Relaxed surfaces of OTi2Li2As2 (I4/mmm)

Miller indices refer to the conventional cell with roughly a = 4.0 Å, c = 13.6 Å. A slab's termination, or an adsorbate's site, needn't be the most stable one. Unless it was free, the lattice is the bulk crystal's, which may come from another functional.

A (001) slab (8 As, 8 Li, 4 O and 8 Ti atoms), relaxed in r2SCAN:
28
Lattice="4.0309 0 0 0 7.9601 0 0 0 26.6476" pbc="T T F"
Li 0 0.012 7.51
Li 0 3.992 7.51
As 2.015 2.005 7.972
As 2.015 5.985 7.972
O 0 3.976 9.746
O 0 7.956 9.746
Ti 0 1.989 9.83
Ti 2.015 3.924 9.82
Ti 0 5.969 9.83
Ti 2.015 7.904 9.82
As 2.015 2.002 11.65
As 2.015 5.982 11.65
Li 0 0.013 12.378
Li 0 3.993 12.378
Li 2.015 2.008 14.271
Li 2.015 5.988 14.271
As 0 0.013 14.998
As 0 3.993 14.998
Ti 2.015 0.001 16.818
Ti 0 1.936 16.827
Ti 2.015 3.981 16.818
Ti 0 5.916 16.827
O 2.015 1.988 16.902
O 2.015 5.968 16.902
As 0 0.017 18.675
As 0 3.997 18.675
Li 2.015 2.003 19.138
Li 2.015 5.983 19.138

A (101) slab (8 As, 8 Li, 4 O and 8 Ti atoms, net moment 0.1 μB), relaxed in r2SCAN with the first 11 atoms held:
28
Lattice="4.0309 0 0 -2.0155 7.2284 0 0 0 29.3057" pbc="T T F"
Li 2.015 7.013 11.849
As 2.015 4.49 12.575
Ti 0 2.739 13.085
As 2.015 0.982 13.579
Li 0 5.687 14.303
O 0 3.288 15.002
Ti 2.015 3.3 15.047
Li 0 0.881 15.675
As 2.015 5.586 16.401
Ti 0 3.835 16.911
As 2.015 2.078 17.405
O -0.001 0.782 7.375
Ti 2.015 1.071 7.571
Li 2.016 6.06 8.384
As 2.016 3.351 8.662
Ti 0 1.654 9.233
As 0 7.074 9.799
Li 0 4.52 10.533
O 0 2.19 11.165
Ti 2.016 2.209 11.209
Li 0 6.727 18.213
Ti 2.015 4.361 18.819
O 0 4.514 18.806
Li 0 1.834 19.533
As 2.015 6.539 20.44
Ti 0 4.749 20.717
As 2.015 3.129 21.12
Li 2.015 0.584 21.421

A (110) slab (16 As, 16 Li, 8 O and 16 Ti atoms), relaxed in r2SCAN with the first 24 atoms held:
56
Lattice="7.5042 0 0 -3.2279 10.4914 0 0 0 25.9926" pbc="T T F"
Li 5.159 0.867 11.554
As 2.728 1.86 11.556
As -0.65 3.237 11.556
Li 4.423 4.229 11.557
O 2.112 5.18 11.565
Li -0.207 6.113 11.554
As 4.866 7.106 11.556
As 1.488 8.483 11.556
Li -0.943 9.475 11.557
O 4.25 10.426 11.565
Ti 0.5 1.226 12.978
Ti 1.582 3.882 13.014
Ti 2.638 6.472 12.978
Ti 3.72 9.128 13.014
As 5.771 0.581 14.388
Li 3.34 1.573 14.389
O 1.029 2.524 14.398
Li 6.214 3.457 14.386
As 3.784 4.45 14.388
As 0.405 5.827 14.388
Li -2.026 6.819 14.389
O 3.167 7.77 14.398
Li 0.848 8.703 14.386
As -1.582 9.695 14.388
Ti 1.678 4.124 7.789
Ti 3.816 9.37 7.789
O 1.055 2.597 8.684
O 3.193 7.843 8.684
As 5.702 0.622 8.8
As 3.859 4.43 8.8
As 0.336 5.868 8.8
As -1.507 9.676 8.8
Li 3.298 1.6 8.973
Li 6.261 3.444 8.971
Li -2.068 6.845 8.973
Li 0.895 8.69 8.971
Ti 0.494 1.212 9.998
Ti 2.632 6.457 9.998
Ti 1.551 3.807 10.283
Ti 3.689 9.052 10.283
Ti 0.464 1.138 15.693
Ti 2.602 6.384 15.693
Ti 1.536 3.769 15.96
Ti 3.674 9.015 15.96
Li 5.177 0.753 16.987
Li 4.331 4.161 16.987
Li -0.189 5.999 16.987
Li -1.035 9.407 16.987
As 2.756 1.723 17.157
As -0.767 3.16 17.157
As 4.895 6.969 17.157
As 1.372 8.406 17.157
O 2.105 5.165 17.289
O 4.243 10.411 17.289
Ti 0.585 1.436 18.193
Ti 2.723 6.682 18.193

A (103) slab (8 As, 8 Li, 4 O and 8 Ti atoms, net moment 0.3 μB), relaxed in r2SCAN with the first 10 atoms held:
28
Lattice="4.0309 0 0 -2.0155 9.1613 0 0 0 26.4449" pbc="T T F"
Li 0 8.656 11.747
Ti 2.015 2.679 11.875
Li 2.015 5.876 11.989
As 0 4.068 13.057
Ti 0 1.349 13.423
O 2.015 1.38 13.388
As 2.015 7.869 13.698
Li 0 6.062 14.766
Ti 2.015 0.086 14.894
Li 2.015 3.283 15.007
O 2.015 6.864 7.538
As 0 4.008 7.636
Ti 0 6.512 7.58
Li 2.015 2.362 8.851
Ti 2.015 5.301 8.855
Li 2.015 8.163 9.237
As 0 6.669 10.122
O 2.015 3.951 10.342
Ti 0 3.954 10.413
As 0 1.296 10.602
As 0 1.475 16.104
O 0 7.9 16.381
Ti 2.015 7.934 16.389
As 2.015 5.282 16.851
Li 0 3.791 17.199
Li 2.015 0.573 18.031
Ti 0 6.791 17.959
As 2.015 8.04 18.991

A (100) slab (24 As, 24 Li, 12 O and 24 Ti atoms), relaxed in r2SCAN:
84
Lattice="7.9601 0 0 3.9798 13.8982 0 0 0 24.7773" pbc="T T F"
O 4.011 13.415 7.278
O 7.991 13.415 7.278
As 3.952 5.255 7.404
As 7.932 5.255 7.404
Ti 2.135 7.037 7.409
Ti 6.115 7.037 7.409
As 3.952 8.801 7.413
As 7.932 8.801 7.413
Ti 6.021 13.64 7.484
Ti 10.001 13.64 7.484
Li 3.994 11.34 7.836
Li 7.974 11.34 7.836
Li 3.966 2.792 7.867
Li 7.946 2.792 7.867
As 1.981 1.743 9.133
As 5.961 1.743 9.133
Li 1.965 4.562 9.268
Li 5.945 4.562 9.268
Li 5.945 9.395 9.345
Li 9.925 9.395 9.345
Ti 4.021 13.855 9.339
Ti 8.001 13.855 9.339
Ti 3.961 7.006 9.385
O 5.956 7.015 9.387
Ti 7.941 7.006 9.385
O 9.936 7.015 9.387
As 5.961 12.027 9.493
As 9.941 12.027 9.493
O 3.963 0.184 11.342
O 7.943 0.184 11.342
Ti 1.971 0.026 11.388
Ti 5.951 0.026 11.388
As 3.954 5.152 11.422
As 7.934 5.152 11.422
Ti 2.008 6.986 11.407
Ti 5.988 6.986 11.407
As 3.952 8.814 11.419
As 7.932 8.814 11.419
Li 3.947 2.473 11.494
Li 7.927 2.473 11.494
Li 3.943 11.374 11.485
Li 7.923 11.374 11.485
Li 1.953 4.425 13.292
Li 5.933 4.425 13.292
Li 5.937 9.422 13.283
Li 9.917 9.422 13.283
Ti 0.018 0.037 13.37
Ti 3.998 0.037 13.37
As 1.962 1.865 13.359
As 5.942 1.865 13.359
Ti 3.961 6.976 13.389
Ti 7.941 6.976 13.389
O 5.953 7.133 13.435
O 9.933 7.133 13.435
As 5.944 12.101 13.355
As 9.924 12.101 13.355
As 3.971 5.078 15.284
As 7.951 5.078 15.284
Ti 1.971 0.057 15.392
O 3.966 0.066 15.391
Ti 5.951 0.057 15.392
O 7.946 0.066 15.391
Li 3.955 2.446 15.432
Li 7.935 2.446 15.432
Ti 2.031 6.906 15.438
Ti 6.011 6.906 15.438
Li 3.955 11.511 15.509
Li 7.935 11.511 15.509
As 3.971 8.692 15.644
As 7.951 8.692 15.644
Li 2.004 4.391 16.942
Li 5.984 4.391 16.942
Li 5.956 9.741 16.91
Li 9.936 9.741 16.91
Ti 4.031 6.691 17.293
Ti 8.011 6.691 17.293
Ti 0.145 0.088 17.368
Ti 4.125 0.088 17.368
As 1.962 1.852 17.364
As 5.942 1.852 17.364
As 5.942 12.204 17.373
As 9.922 12.204 17.373
O 2.021 6.466 17.499
O 6.001 6.466 17.499

A (323) slab (20 As, 20 Li, 10 O and 20 Ti atoms, net moment 2 μB), relaxed in r2SCAN with the first 26 atoms held:
70
Lattice="9.4239 0 0 0.0159 10.9767 0 0 0 25.7064" pbc="T T F"
As 8.044 3.287 10.812
Li 9.259 5.904 11.192
Ti 4.687 7.624 11.244
Li 0.111 9.333 11.28
As 1.31 0.974 11.661
O 1.682 4.328 11.786
Ti 6.411 9.841 11.824
As 2.047 7.667 11.89
Ti 8.098 1.027 12.322
Li 3.262 10.284 12.269
Li 3.522 2.737 12.358
As 4.737 5.354 12.739
Ti 0.398 3.245 12.901
O 5.108 8.708 12.864
As 5.458 1.071 12.968
Li 6.673 3.687 13.347
Ti 2.101 5.407 13.399
Li 6.949 7.117 13.436
As 8.164 9.734 13.816
O 8.519 2.111 13.942
As 8.884 5.451 14.045
Ti 3.825 7.625 13.979
Li 0.675 8.067 14.425
Li 0.935 0.52 14.514
Ti 5.528 9.787 14.477
As 2.151 3.137 14.894
As 6.373 5.455 7.419
Li 8.549 7.405 7.538
O 7.044 8.626 7.712
Ti 2.029 3.319 7.82
Ti 4.097 5.256 8.18
Li 8.494 4.014 8.289
O 0.527 2.354 8.436
As 1.327 5.593 8.461
As 0.581 9.881 8.604
Ti 5.865 7.592 8.688
Ti 7.632 9.739 9.077
Li 2.454 8.121 9.223
Li 2.666 0.316 9.427
As 3.878 3.07 9.511
Ti 9.103 1.069 9.641
O 4.229 6.587 9.57
As 4.747 9.81 9.688
Li 5.856 1.348 10.227
Ti 1.202 3.201 10.224
Li 6.156 4.908 10.322
O 7.606 0.047 10.643
Ti 2.975 5.424 10.721
As 7.379 7.579 10.713
Ti 7.212 0.969 14.937
O 2.67 6.348 15.108
As 2.85 9.868 15.166
Li 4.124 1.591 15.423
Li 4.416 5.047 15.41
Ti 8.753 3.094 15.686
Ti 1.044 5.336 15.965
As 6.198 3.271 16.081
O 5.913 10.941 16.095
As 5.538 7.585 16.286
Ti 2.867 7.658 16.508
Li 7.944 9.027 16.533
As 8.877 0.828 17.072
O 9.429 4.235 17.089
Li 7.85 5.581 17.137
Ti 4.609 9.902 17.056
As 0.593 7.47 17.36
Ti 6.376 1.239 17.482
Li 1.385 10.131 17.522
Li 1.08 2.795 17.771
As 4.406 0.547 18.809

A (211) slab (12 As, 12 Li, 6 O and 12 Ti atoms, net moment 2 μB), relaxed in r2SCAN with the first 16 atoms held:
42
Lattice="7.5042 0 0 3.1936 8.3314 0 0 0 25.1611" pbc="T T F"
As 4.716 0.034 10.678
Ti 8.004 3.559 10.916
As 3.784 7.07 11.146
Li 6.214 6.136 11.482
Ti 6.948 1.136 11.831
O 8.533 5.262 11.81
Li 3.34 4.365 12.125
As 5.771 3.432 12.462
Ti 9.06 6.958 12.7
As 1.646 2.137 12.93
Li 4.076 1.202 13.265
O 6.395 0.329 13.593
Ti 8.004 4.534 13.614
Li 4.396 7.763 13.909
As 6.827 6.83 14.245
Ti 6.922 2.024 14.483
As 1.556 0.235 7.699
Ti 9.038 5.134 7.709
O 9.29 6.94 8.2
Li 7.235 7.557 8.26
Ti 8.328 2.453 8.365
As 6.83 4.784 8.712
Li 4.595 6.046 8.764
Ti 7.027 0.018 9.196
As 2.822 3.706 9.347
Li 5.271 2.756 9.871
O 7.333 1.884 9.962
Ti 9.083 6.074 10.084
Li 2.325 0.873 10.463
As 2.707 5.537 14.586
Li 4.985 4.566 15.072
Li 2.117 2.736 15.527
O 7.588 3.678 15.47
Ti 9.119 8.035 15.563
As 4.586 1.913 15.838
Ti 7.753 5.539 16.217
As 0.574 0.737 16.562
Li 6.157 8.014 16.77
Ti 6.571 2.839 16.953
O 8.785 6.857 16.997
Li 3.233 6.496 17.276
As 5.846 5.135 17.694

A (105) slab (24 As, 24 Li, 12 O and 24 Ti atoms, net moment 2 μB), relaxed in r2SCAN with the first 30 atoms held:
84
Lattice="8.0619 0 0 2.0155 12.1365 0 0 0 28.3732" pbc="T T F"
Ti 4.031 4.897 11.908
Ti 8.062 4.897 11.908
As 2.015 9.212 12.696
As 6.046 9.212 12.696
Li 4.031 1.84 12.821
Li 8.062 1.84 12.821
Ti 2.015 6.487 13.018
O 4.031 6.524 13.045
Ti 6.046 6.487 13.018
O 8.062 6.524 13.045
Li 4.031 11.232 13.283
Li 8.062 11.232 13.283
As 2.015 3.859 13.408
As 6.046 3.859 13.408
Ti 4.031 8.16 14.187
Ti 8.062 8.16 14.187
As 4.031 0.338 14.975
As 8.062 0.338 14.975
Li 4.031 5.103 15.1
Li 8.062 5.103 15.1
Ti 2.015 9.75 15.297
Ti 6.046 9.75 15.297
O 4.031 9.788 15.323
O 8.062 9.788 15.323
Li 2.015 2.358 15.562
Li 6.046 2.358 15.562
As 2.015 7.122 15.687
As 6.046 7.122 15.687
Ti 4.031 11.423 16.465
Ti 8.062 11.423 16.465
Ti 2.016 10.372 7.686
As 2.052 2.602 8.159
As 6.01 2.599 8.155
O 2.015 12.134 8.342
Li 6.046 7.933 8.586
Ti 2.111 0.034 8.681
Ti 5.947 0.028 8.676
As 4.011 9.471 8.671
As 8.082 9.467 8.668
O 6.044 12.024 8.704
Li 8.055 4.434 8.84
Li 4.044 4.491 8.83
Li 2.016 7.782 8.805
Ti 8.055 1.596 9.602
Ti 4.036 1.637 9.665
Li 6.047 10.579 10.249
As 2.022 5.896 10.39
As 6.042 5.947 10.362
Li 2.012 10.623 10.566
Ti 2.014 3.193 10.746
O 8.062 3.274 10.722
Ti 6.051 3.216 10.753
O 4.033 3.25 10.82
Li 4.077 8.047 11.037
Li 8.015 8.052 11.04
As 1.966 0.558 11.164
As 6.093 0.561 11.16
As 3.977 3.602 17.197
As 8.119 3.607 17.196
Li 4.077 8.278 17.344
Li 8.017 8.289 17.347
O 6.046 0.929 17.531
Ti 4.022 0.892 17.584
Ti 8.071 0.91 17.576
O 2.017 0.877 17.668
Li 2.013 5.687 17.806
As 2.005 10.42 17.982
As 6.056 10.379 18.016
Li 6.049 5.726 18.11
Ti 6.043 2.537 18.675
Ti 2.021 2.573 18.748
Li 4.029 11.902 19.549
O 6.048 4.287 19.623
Li 2.016 8.533 19.564
Li 8.063 11.853 19.591
Ti 4.119 4.134 19.67
Ti 7.977 4.13 19.668
As 4.01 6.849 19.71
As 8.083 6.847 19.713
Li 6.047 8.381 19.787
O 2.017 4.188 20.022
As 4.074 1.587 20.204
As 8.02 1.589 20.203
Ti 2.016 5.95 20.687

A (112) slab (16 As, 16 Li, 8 O and 16 Ti atoms), relaxed in r2SCAN with the first 26 atoms held:
56
Lattice="9.4239 0 0 -2.5703 9.0214 0 0 0 25.1907" pbc="T T F"
As 3.897 4.099 10.652
As -2.1 8.609 10.652
Li 2.681 1.466 10.908
Li 6.108 5.977 10.908
Ti -0.443 2.089 11.314
Ti 1.26 4.308 11.281
Ti 2.984 6.6 11.314
Ti 4.687 8.819 11.281
Li 5.832 2.626 11.641
Li -0.165 7.136 11.641
As 8.044 4.505 11.898
As 2.047 9.016 11.898
O 7.679 1.237 12.595
O 1.682 5.748 12.595
As 1.31 2.461 13.275
As 4.737 6.972 13.275
Li 3.522 4.339 13.531
Li -2.475 8.85 13.531
Ti 6.395 0.452 13.937
Ti 8.098 2.67 13.904
Ti 0.398 4.963 13.937
Ti 2.101 7.181 13.904
Li 3.246 0.988 14.264
Li 6.673 5.499 14.264
As 5.458 2.867 14.521
As -0.54 7.378 14.521
Li -0.774 7.918 7.548
O -2.424 8.863 7.496
As 3.006 1.464 7.95
As 6.146 5.651 7.975
Li 5.289 3.042 8.334
Ti 0.502 1.24 8.689
Ti 5.767 8.151 8.703
Ti 2.223 3.571 8.844
Ti 3.91 5.883 8.817
As 1.298 6.044 8.944
Li -1.091 4.475 9.101
As 7.304 1.573 9.203
Li 2.232 8.813 9.169
O 0.772 2.902 9.901
O 4.146 7.461 9.87
O -0.805 4.053 15.32
O 2.547 8.588 15.28
Li 0.941 2.517 16.041
As 2.076 5.442 15.982
Li 4.681 7.246 16.068
As 8.031 0.894 16.213
Ti 7.141 3.381 16.349
Ti 5.358 1.112 16.382
Ti -0.573 5.756 16.503
Ti 1.01 7.851 16.527
Li 4.055 3.945 16.835
As 3.08 1.318 17.178
As 6.355 5.489 17.23
Li -1.707 8.354 17.607
O -0.22 7.151 17.718

A (215) slab (16 As, 16 Li, 8 O and 16 Ti atoms), relaxed in r2SCAN with the first 22 atoms held:
56
Lattice="8.9225 0 0 -4.507 8.2762 0 0 0 26.2554" pbc="T T F"
As 2.584 5.924 10.885
Li 1.721 0.829 10.969
Ti 0.862 3.918 11.143
O 5.282 3.907 11.126
Li -0.104 6.978 11.272
As -0.966 1.884 11.357
Ti -1.869 4.394 11.879
As -2.788 6.9 12.395
Li 5.272 1.806 12.479
O -0.09 4.883 12.636
Ti 4.413 4.895 12.653
Li 3.446 7.955 12.782
As 2.584 2.86 12.866
Ti 1.682 5.37 13.389
As 0.763 7.877 13.904
Li -0.1 2.782 13.989
O 3.461 5.86 14.145
Ti -0.959 5.872 14.163
Li 2.582 0.655 14.291
As 6.135 3.837 14.376
Ti 5.232 6.347 14.899
As -0.102 0.577 15.414
Ti 5.256 1.732 7.639
As 4.213 3.936 7.727
As 0.857 0.092 8.186
O 7.054 1.816 8.191
Ti 2.545 1.843 8.253
Li -1.366 7.213 8.377
Li 1.731 4.834 8.53
Ti -0.164 2.349 8.948
As -0.934 4.919 9.308
Li 4.95 6.024 9.39
Li 7.239 0.017 9.505
O 1.689 3.028 9.523
Ti 6.244 3.02 9.636
As 4.355 0.852 9.817
Ti 3.508 3.402 10.363
Li 3.431 3.752 15.391
Li 6.141 1.677 15.746
O -1.91 6.815 15.707
Ti 2.638 6.864 15.662
As 0.804 4.723 15.897
Ti -0.056 7.214 16.277
As 3.526 1.489 16.764
Li 1.032 2.251 17.32
O 1.7 7.653 17.272
Li -1.516 4.533 17.439
As 4.33 5.848 17.449
Ti -2.6 7.682 17.463
Ti 8.043 0.201 17.791
Li 4.615 3.433 18.199
Li 1.634 5.845 18.2
Ti 5.051 0.441 18.37
O 0.821 0.578 18.398
As 6.78 2.186 18.685
As -0.867 6.727 18.926

A (107) slab (24 As, 24 Li, 12 O and 24 Ti atoms, net moment 0.6 μB), relaxed in r2SCAN with the first 34 atoms held:
84
Lattice="8.0619 0 0 -2.0155 15.5671 0 0 0 25.36" pbc="T T F"
As 0 11.049 10.755
As 4.031 11.049 10.755
Ti 2.015 6.666 10.903
Ti 6.046 6.666 10.903
As 0 2.298 11.043
As 4.031 2.298 11.043
Li 2.015 0.218 11.326
Li 6.046 0.218 11.326
Ti 0 4.84 11.814
Ti 4.031 4.84 11.814
O 2.015 4.881 11.794
O 6.046 4.881 11.794
Li 2.015 9.569 12.248
Li 6.046 9.569 12.248
As 0 7.488 12.531
As 4.031 7.488 12.531
Ti 2.015 3.104 12.68
Ti 6.046 3.104 12.68
As 2.015 14.304 12.82
As 6.046 14.304 12.82
Li 0 12.224 13.103
Li 4.031 12.224 13.103
Ti 0 1.278 13.59
O 2.015 1.32 13.57
Ti 4.031 1.278 13.59
O 6.046 1.32 13.57
Li 2.015 6.007 14.024
Li 6.046 6.007 14.024
As 0 3.926 14.308
As 4.031 3.926 14.308
Ti 0 15.11 14.457
Ti 4.031 15.11 14.457
As 2.015 10.742 14.597
As 6.046 10.742 14.597
As 0.026 9.444 7.519
As 4.004 9.445 7.521
Ti 6.045 13.855 7.691
Li 2.019 7.444 7.826
Li 6.042 7.515 7.852
O 6.045 12.01 8.065
Ti 0.089 11.911 8.388
Ti 3.939 11.909 8.389
O 2.015 12.043 8.413
As -0.024 14.608 8.789
As 4.053 14.606 8.791
Li 4.03 0.554 8.977
Ti 2.014 10.176 9.129
Ti 6.047 10.234 9.103
Li -0.001 0.693 9.154
As 0.004 5.845 9.239
As 4.027 5.841 9.241
Li 2.018 3.941 9.692
Li 6.044 3.94 9.69
Ti -0.006 8.409 10
Ti 4.036 8.402 10.012
O 6.046 8.43 9.985
O 2.015 8.434 10.07
Li 2.013 13.24 10.206
Li 6.046 13.186 10.505
Li -0.013 8.596 14.839
Li 4.045 8.526 15.132
O 4.03 13.339 15.286
O -0.001 13.338 15.369
Ti 2.013 13.326 15.393
Ti 6.047 13.329 15.373
Li 2.019 2.3 15.645
Li 6.042 2.297 15.647
As -0.005 0.377 16.126
As 4.034 0.363 16.126
Li 0.01 5.541 16.188
Ti 4.053 11.593 16.222
Ti -0.026 11.545 16.266
Li 4.036 5.669 16.367
As 2.004 7.202 16.529
As 6.076 7.184 16.568
O 4.033 9.734 16.97
Ti 2.115 9.866 16.958
Ti 5.949 9.852 16.981
O 0 9.785 17.287
Li -0.028 14.291 17.497
Li 4.057 14.353 17.525
Ti 0.019 7.942 17.664
As 2.045 12.337 17.825
As 6.014 12.348 17.851

A (114) slab (20 As, 20 Li, 10 O and 20 Ti atoms, net moment 4 μB), relaxed in r2SCAN with the first 20 atoms held:
70
Lattice="9.3804 0 0 -3.3338 10.8278 0 0 0 25.6763" pbc="T T F"
Li -0.675 2.711 11.118
Li -2.342 8.125 11.118
O 4.313 4.293 11.741
O 2.647 9.707 11.741
Li 1.606 0.446 12.348
Li -0.061 5.86 12.348
As 1.271 3.309 12.776
Ti 3.05 5.364 12.836
As -0.396 8.723 12.776
Ti 1.383 10.778 12.836
As 6.506 1.995 12.886
Ti 3.851 2.684 12.863
As 4.84 7.409 12.886
Ti 2.184 8.098 12.863
Li 6.172 4.857 13.313
Li 4.505 10.271 13.313
O 3.447 1.025 13.936
O 1.78 6.439 13.936
Li 8.453 2.592 14.543
Li 6.786 8.006 14.543
O 0.255 0.027 7.684
Li 5.268 1.591 8.205
As 4.898 4.506 8.16
As 0.254 3.375 8.311
Li 3.394 7.041 8.257
As 3.174 9.921 8.322
Li 1.95 0.219 8.524
As -1.273 8.258 8.462
Ti 8.433 1.13 8.569
Ti 5.7 9.361 8.63
Ti 7.305 3.816 8.735
Ti 6.468 6.515 8.665
Li 0.052 5.951 9.148
O 5.011 7.521 9.398
O 6.803 2.105 9.457
Li 2.538 3.655 9.597
Li 0.879 9.139 9.801
As 3.787 1.153 10.507
As 2.103 6.562 10.585
Ti 6.414 0.515 10.659
Ti 5.565 3.157 10.708
Ti 4.703 5.956 10.712
Ti 3.885 8.612 10.691
As 7.331 5.287 10.793
As 5.702 10.668 10.814
As 0.391 0.057 14.868
As -1.241 5.45 14.875
Ti 2.193 2.103 15.009
Ti 1.385 4.782 14.977
Ti 0.518 7.545 14.969
Ti -0.327 10.223 15.017
As 3.982 4.16 15.1
As 2.339 9.547 15.148
Li 5.234 1.524 15.96
Li 3.527 7.036 15.998
O -0.662 8.629 16.247
O 1.038 3.188 16.267
Li 6.021 4.805 16.547
Ti -0.407 4.237 16.967
Ti -1.258 6.943 16.975
Ti 0.321 1.381 17.1
Ti -2.238 9.699 17.083
Li 4.286 10.137 17.148
As 7.338 2.49 17.233
As 5.788 7.47 17.243
As 2.923 0.833 17.364
Li 0.88 9.132 17.436
Li 2.648 3.654 17.451
As 1.203 6.22 17.473
O 5.871 10.696 18.044

A (112) slab (16 As, 16 Li, 8 O and 16 Ti atoms, net moment 2 μB), relaxed in r2SCAN with the first 24 atoms held:
56
Lattice="9.4239 0 0 -2.5703 9.0214 0 0 0 24.511" pbc="T T F"
Li 3.522 4.339 10.228
Li -2.475 8.85 10.228
Ti 6.395 0.452 10.635
Ti 8.098 2.67 10.601
Ti 0.398 4.963 10.635
Ti 2.101 7.181 10.601
Li 3.246 0.988 10.962
Li 6.673 5.499 10.962
As 5.458 2.867 11.218
As -0.54 7.378 11.218
O -0.905 4.11 11.916
O 2.522 8.621 11.916
As 8.148 0.824 12.595
As 2.151 5.334 12.595
Li 0.935 2.702 12.851
Li 4.362 7.213 12.851
Ti 5.512 1.033 13.224
Ti -0.485 5.544 13.224
Ti 7.235 3.325 13.257
Ti 1.238 7.836 13.257
Li 4.086 3.861 13.584
Li -1.911 8.372 13.584
As 2.871 1.23 13.841
As 6.298 5.741 13.841
As 3.779 4.28 7.191
As -2.373 8.74 7.207
Li 2.768 1.428 7.403
Li 6.182 5.916 7.544
Ti 1.43 4.154 8.135
Ti -0.274 2.027 8.153
Ti 3.124 6.445 8.187
Ti 4.793 8.74 8.175
As 2.149 8.871 8.325
Li 5.731 2.701 8.442
As -1.206 4.459 8.383
Li -0.368 7.325 8.421
O 7.557 1.338 9.196
O 1.75 5.687 9.318
As 1.371 2.401 10.02
As 4.81 6.967 10.018
O 6.036 2.397 14.635
O -0.008 6.96 14.586
As -0.448 3.751 15.242
Li 7.714 1.042 15.29
Li 1.879 5.626 15.279
As 2.958 8.26 15.293
Ti 4.453 1.756 15.784
Ti 6.243 4.083 15.771
Ti -1.507 6.286 15.822
Ti 0.173 8.578 15.832
As 3.832 4.092 16.326
As -2.246 8.609 16.293
Li 1.68 2.193 16.571
Li 5.103 6.653 16.587
O 3.281 0.929 16.941
O 6.771 5.416 16.952

A (217) slab (16 As, 16 Li, 8 O and 16 Ti atoms, net moment 2 μB), relaxed in r2SCAN with the first 21 atoms held:
56
Lattice="8.9225 0 0 0.9562 9.3752 0 0 0 25.2565" pbc="T T F"
Ti 0.953 1.193 10.665
O 5.373 1.206 10.68
Li 0.947 7.526 11.029
As 3.632 8.63 11.243
Ti 3.594 1.811 11.348
As 4.497 4.373 11.459
Li 7.18 5.478 11.673
O 1.823 2.413 12.013
Ti 6.325 2.4 11.997
Li 6.319 8.733 12.362
As 8.048 0.462 12.575
Ti 8.966 3.018 12.681
As 0.946 5.58 12.792
Li 3.629 6.685 13.006
Ti 2.774 3.607 13.33
O 7.194 3.62 13.346
Li 1.812 0.565 13.694
As 4.497 1.669 13.908
Ti 5.415 4.225 14.014
As 6.318 6.787 14.125
Li 9.001 7.892 14.339
As 6.299 0.633 7.395
Ti 6.239 7.691 7.459
Li 8.884 1.726 7.972
O 4.507 8.002 8.139
Ti 8.849 8.094 8.234
As 1.716 6.381 8.495
As 2.702 1.894 8.738
Li 8.337 5.291 8.732
Ti 2.816 8.664 8.811
Li 5.357 2.867 9.087
O 0.041 0.124 9.183
Ti 4.454 0.031 9.311
Li 4.27 6.441 9.717
As 7.146 7.371 9.926
Li 1.983 4.216 10.033
Ti 7.187 0.608 10.068
As 8.045 3.167 10.093
Ti 8.064 4.81 14.653
O 3.644 4.748 14.815
As 0.926 2.791 15.234
Ti 1.775 5.296 15.229
As 2.702 7.876 15.32
Li 6.857 1.731 15.502
Li 5.245 8.783 15.727
O 8.937 5.877 16.139
Li 3.622 3.162 16.215
Li 0.669 0.591 16.436
Ti 4.32 6.01 16.372
Ti 7.083 6.752 16.506
As 6.288 4.2 16.635
Ti 1.159 7.098 17.074
O 5.416 7.31 17.085
As 8.36 8.876 17.092
Li 8.985 4.194 17.365
As 2.579 5.23 17.931
